Relaxed crystal structures

Li2MnI4 (I-42m), relaxed in r2SCAN+rVV10:
{"group": "I-42m", "cell": {"a": 6.314, "c": 12.294}, "sites": [["Li", "4d", 0, 0.5, 0.25], ["Mn", "2a", 0, 0, 0], ["I", "8i", 0.254, 0.254, 0.1201]]}

MnAl2Te4 (I-42m), relaxed in r2SCANh:
{"group": "I-42m", "cell": {"a": 5.974, "c": 12.574}, "sites": [["Al", "4d", 0, 0.5, 0.25], ["Mn", "2a", 0, 0, 0], ["Te", "8i", 0.2665, 0.2665, 0.1244]]}

Li2MnI4 (Cmmm), relaxed in r2SCAN+rVV10:
{"group": "Cmmm", "cell": {"a": 8.413, "b": 11.87, "c": 4.164}, "sites": [["Mn", "2a", 0, 0, 0], ["Li", "4f", 0.25, 0.25, 0.5], ["I", "4h", 0.2421, 0, 0.5], ["I", "4i", 0, 0.245, 0]]}

Li2MnF4 (Cmmm), relaxed in r2SCAN:
{"group": "Cmmm", "cell": {"a": 5.761, "b": 8.62, "c": 3.098}, "sites": [["Mn", "2a", 0, 0, 0], ["Li", "4f", 0.25, 0.25, 0.5], ["F", "4h", 0.2397, 0, 0.5], ["F", "4i", 0, 0.2408, 0]]}

Li2MnCl4 (C2/m), relaxed in r2SCAN:
{"group": "C2/m", "cell": {"a": 12.148, "b": 3.696, "c": 6.357, "beta": 102.74}, "sites": [["Mn", "2a", 0, 0, 0], ["Li", "4i", 0.7467, 0, 0.2708], ["Cl", "4i", 0.1329, 0, 0.3561], ["Cl", "4i", 0.3784, 0, 0.1156]]}

Li2MnCl4 (C2/m), relaxed in r2SCAN:
{"group": "I2/m", "cell": {"a": 6.288, "b": 3.794, "c": 11.98, "beta": 96.21}, "sites": [["Mn", "2a", 0, 0, 0], ["Li", "4i", 0.9561, 0, 0.2998], ["Cl", "4i", 0.3264, 0, 0.3779], ["Cl", "4i", 0.2956, 0, 0.8752]]}

Li2MnCl4 (C2/m), relaxed in r2SCAN+rVV10:
{"group": "C2/m", "cell": {"a": 12.032, "b": 3.67, "c": 6.264, "beta": 102.08}, "sites": [["Mn", "2a", 0, 0, 0], ["Li", "4i", 0.7463, 0, 0.2705], ["Cl", "4i", 0.1309, 0, 0.3598], ["Cl", "4i", 0.377, 0, 0.1181]]}

Li2MnCl4 (Fd-3m), relaxed in r2SCAN+rVV10:
{"group": "Fd-3m", "origin": 2, "cell": {"a": 10.407}, "sites": [["Mn", "8a", 0.125, 0.125, 0.125], ["Li", "16d", 0.5, 0.5, 0.5], ["Cl", "32e", 0.256, 0.256, 0.256]]}
